Relaxed structures: Im-3m Fe(110) on F-43m ZnTe(110)

9 cells of Fe(110) on 2 of ZnTe(110), with [1-1-1] along [1-1-2]; the film is strained by +0.5% and +0.5% in the plane and −0.5% along its normal. The learned potential PET-MAD placed the film on the substrate, for up to three pairs of terminations. DFT then relaxed up to 6 Å on each side of the interface, with the rest of the substrate held and the rest of the film rigid, and the same atoms of each slab alone.

The interface (Fe54Te18Zn18), relaxed in r2SCAN+rVV10:
90
Lattice="4.303 6.0853 0 -4.303 6.0853 0 0 0 43.2" pbc="T T F"
Te -2.155 4.4 6.745
Te 2.148 4.4 6.745
Zn -0.005 5.62 7.473
Zn -0.005 11.705 7.473
Zn -2.153 3.059 9.005
Zn 2.15 3.059 9.005
Te -0.003 1.528 9.11
Te -0.003 7.613 9.11
Te -2.151 4.547 11.214
Te 2.152 4.547 11.214
Zn 0.001 6.075 11.257
Zn 0.001 12.16 11.257
Te 0 1.521 13.38
Zn -2.151 3.043 13.38
Zn 2.151 3.043 13.38
Te 0 7.607 13.38
Zn 0 0 15.531
Te -2.151 4.564 15.531
Te 2.151 4.564 15.531
Zn 0 6.085 15.531
Te 0 1.521 17.683
Zn -2.151 3.043 17.683
Zn 2.151 3.043 17.683
Te 0 7.607 17.683
Te 2.132 4.506 19.84
Te -2.193 4.606 19.822
Zn 4.236 6.046 19.783
Zn 0.006 6.067 19.827
Te -0.198 1.59 21.84
Zn -2.188 8.886 21.837
Te 0.033 7.501 22.025
Zn 1.989 9.28 22.035
Te -2.515 4.842 24.188
Te 1.971 3.844 24.272
Zn -0.053 1.047 24.352
Zn 0.428 6.355 24.384
Fe 0.049 2.923 26.247
Fe -0.458 10.358 26.219
Fe -1.888 8.289 26.322
Fe -2.358 3.528 26.381
Fe 1.381 5.094 26.418
Fe -1.011 5.703 26.353
Fe -3.401 6.308 26.421
Fe 2.844 7.057 26.407
Fe 0.472 7.697 26.458
Fe 1.883 3.613 28.343
Fe -0.507 4.28 28.34
Fe 0.441 1.6 28.371
Fe -2.896 4.956 28.37
Fe 3.319 5.633 28.36
Fe 0.911 6.326 28.409
Fe -1.47 7.002 28.379
Fe 2.354 8.35 28.398
Fe -0.046 9.048 28.376
Fe -0.045 2.936 30.372
Fe -2.434 3.612 30.38
Fe 1.396 4.953 30.373
Fe -0.998 5.632 30.374
Fe -3.394 6.317 30.374
Fe 2.824 6.986 30.378
Fe 0.427 7.674 30.391
Fe -1.962 8.346 30.371
Fe -0.521 10.371 30.377
Fe 0.429 1.578 32.384
Fe 1.863 3.606 32.384
Fe -0.527 4.283 32.384
Fe -2.918 4.959 32.384
Fe 3.298 5.635 32.384
Fe 0.907 6.311 32.384
Fe -1.484 6.987 32.384
Fe 2.341 8.34 32.384
Fe -0.049 9.016 32.384
Fe -0.049 2.93 34.392
Fe -2.44 3.607 34.392
Fe 1.385 4.959 34.392
Fe -1.005 5.635 34.392
Fe -3.396 6.311 34.392
Fe 2.82 6.987 34.392
Fe 0.429 7.663 34.392
Fe -1.962 8.34 34.392
Fe -0.527 10.368 34.392
Fe 0.429 1.578 36.401
Fe 1.863 3.606 36.401
Fe -0.527 4.283 36.401
Fe -2.918 4.959 36.401
Fe 3.298 5.635 36.401
Fe 0.907 6.311 36.401
Fe -1.484 6.987 36.401
Fe 2.341 8.34 36.401
Fe -0.049 9.016 36.401

The strained slab of Im-3m Fe(110) alone (Fe54), relaxed in r2SCAN+rVV10:
54
Lattice="4.303 6.0853 0 -4.303 6.0853 0 0 0 24" pbc="T T F"
Fe -0.148 2.787 6.989
Fe 1.287 4.816 6.989
Fe -1.104 5.492 6.989
Fe -3.494 6.168 6.989
Fe 2.721 6.844 6.989
Fe 0.331 7.52 6.989
Fe -2.06 8.197 6.989
Fe 1.765 9.549 6.989
Fe -0.626 10.225 6.989
Fe 0.331 1.435 8.981
Fe 1.765 3.464 8.981
Fe -0.626 4.14 8.981
Fe -3.016 4.816 8.981
Fe 3.199 5.492 8.981
Fe 0.809 6.168 8.981
Fe -1.582 6.844 8.981
Fe 2.243 8.197 8.981
Fe -0.148 8.873 8.981
Fe -0.148 2.788 10.992
Fe 1.287 4.816 10.992
Fe -1.104 5.492 10.992
Fe -3.494 6.168 10.992
Fe 2.721 6.845 10.992
Fe 0.33 7.521 10.992
Fe -2.06 8.197 10.992
Fe 1.765 9.549 10.992
Fe -0.626 10.225 10.992
Fe 0.331 1.435 13.004
Fe 1.765 3.464 13.004
Fe -0.626 4.14 13.004
Fe -3.016 4.816 13.004
Fe 3.199 5.492 13.004
Fe 0.809 6.168 13.004
Fe -1.582 6.844 13.004
Fe 2.243 8.197 13.004
Fe -0.148 8.873 13.004
Fe -0.148 2.788 15.012
Fe 1.287 4.816 15.012
Fe -1.104 5.492 15.012
Fe -3.494 6.168 15.012
Fe 2.721 6.845 15.012
Fe 0.33 7.521 15.012
Fe -2.06 8.197 15.012
Fe 1.765 9.549 15.012
Fe -0.626 10.225 15.012
Fe 0.331 1.435 17.02
Fe 1.765 3.464 17.02
Fe -0.626 4.14 17.02
Fe -3.016 4.816 17.02
Fe 3.199 5.492 17.02
Fe 0.809 6.168 17.02
Fe -1.582 6.844 17.02
Fe 2.243 8.197 17.02
Fe -0.148 8.873 17.02
